Relaxed structures from a DFT study of the reaction O-H* + WF6 → O-WF5* + HF (first ligand exchange) on α-cristobalite SiO2(101) with 4.9 single silanols per nm²

They can include metastable forms and reference structures, such as a clean host or a free molecule. Learned potentials proposed many of the starting structures, and made any amorphous part.

A slab (F5H15O64Si32W), relaxed in r2SCAN+rVV10 with the first 40 atoms held:
117
Lattice="12.8567 0 0 -2.0524 12.6918 0 0 0 25" pbc="T T F"
H 7.08 2.814 6
H 3.353 5.987 6
H -0.375 9.16 6
H 8.755 12.333 6
H 1.73 0.184 6.474
H 10.859 3.357 6.474
H 7.132 6.53 6.474
H 3.405 9.703 6.474
O 5.86 1.102 7.332
O 2.133 4.275 7.332
O 11.262 7.448 7.332
O 7.535 10.621 7.332
Si 6.589 2.542 7.355
Si 2.862 5.715 7.355
Si -0.866 8.888 7.355
Si 8.264 12.061 7.355
Si 2.254 0.294 7.843
O 9.266 0.518 7.774
Si 11.383 3.467 7.843
O 5.539 3.691 7.774
Si 7.656 6.64 7.843
O 1.812 6.864 7.774
Si 3.929 9.813 7.843
O 10.942 10.037 7.774
O 0 2.816 7.898
O 9.129 5.989 7.898
O 5.402 9.162 7.898
O 1.675 12.335 7.898
Si 5.232 0.017 8.345
O 2.383 1.84 8.29
Si 1.505 3.19 8.345
O 11.512 5.013 8.29
Si 10.634 6.363 8.345
O 7.785 8.186 8.29
Si 6.907 9.536 8.345
O 4.058 11.358 8.29
O 7.806 2.577 8.414
O 4.078 5.75 8.414
O 0.351 8.923 8.414
O 9.48 12.096 8.414
Si 9.109 1.721 8.846
Si 10.777 11.238 8.846
O 10.408 2.678 8.864
Si 5.376 4.891 8.853
O 6.679 5.847 8.864
Si 1.649 8.064 8.854
O 2.952 9.021 8.865
O -0.773 12.189 8.865
O 5.258 0.64 9.836
O 1.549 3.841 9.819
O 10.639 7.004 9.827
O 6.922 10.168 9.831
O 8.951 1.123 10.339
O 5.183 4.302 10.344
O 10.549 10.661 10.335
O 1.451 7.494 10.351
O 0.144 2.148 11.225
Si 4.615 0.391 11.291
Si 0.904 3.577 11.269
O 9.232 5.356 11.297
Si 10.018 6.767 11.297
O 5.538 8.487 11.297
Si 6.311 9.902 11.297
O 1.794 11.663 11.285
O -0.13 4.762 11.623
O 3.605 1.59 11.655
O 9.01 7.974 11.669
O 5.283 11.105 11.662
Si 9.488 1.363 11.849
Si -1.739 10.857 11.835
Si 5.71 4.488 11.867
Si 1.972 7.66 11.877
O 7.178 3.846 12.046
O 3.448 7.037 12.041
O -0.285 10.176 11.959
O 10.947 0.726 12.095
O 9.596 2.925 12.204
O -1.568 12.416 12.213
O 5.837 6.049 12.251
O 2.089 9.219 12.298
O 5.808 0.416 12.398
Si 12.497 1.094 12.352
O 2.069 3.594 12.391
Si 8.702 4.264 12.376
O 11.214 6.785 12.383
Si 4.979 7.41 12.383
O 7.492 9.96 12.395
Si 1.228 10.582 12.352
Si 5.113 12.309 12.708
O 8.431 0.592 12.812
Si 3.385 2.741 12.779
O 4.675 3.71 12.839
Si -0.347 5.897 12.762
O 0.945 6.867 12.841
Si 8.823 9.125 12.789
O 10.091 10.126 12.85
O -0.146 1.75 13.826
O 1.336 11.28 13.813
O 8.796 4.836 13.883
O 5.077 8.034 13.874
H 0.753 1.707 14.18
O 3.022 2.079 14.218
H 9.666 5.054 14.235
O -0.702 5.207 14.188
O 8.582 8.422 14.231
O 4.932 11.657 14.218
H 5.928 8.019 14.324
H -0.343 4.333 14.37
H 1.647 10.738 14.545
H 3.59 1.387 14.574
H 8.952 8.829 15.015
F 3.198 10.161 15.624
F 5.287 0.051 15.874
W 4.532 11.412 15.984
F 5.744 10.032 16.166
F 5.803 12.641 16.5
F 4.089 11.254 17.776
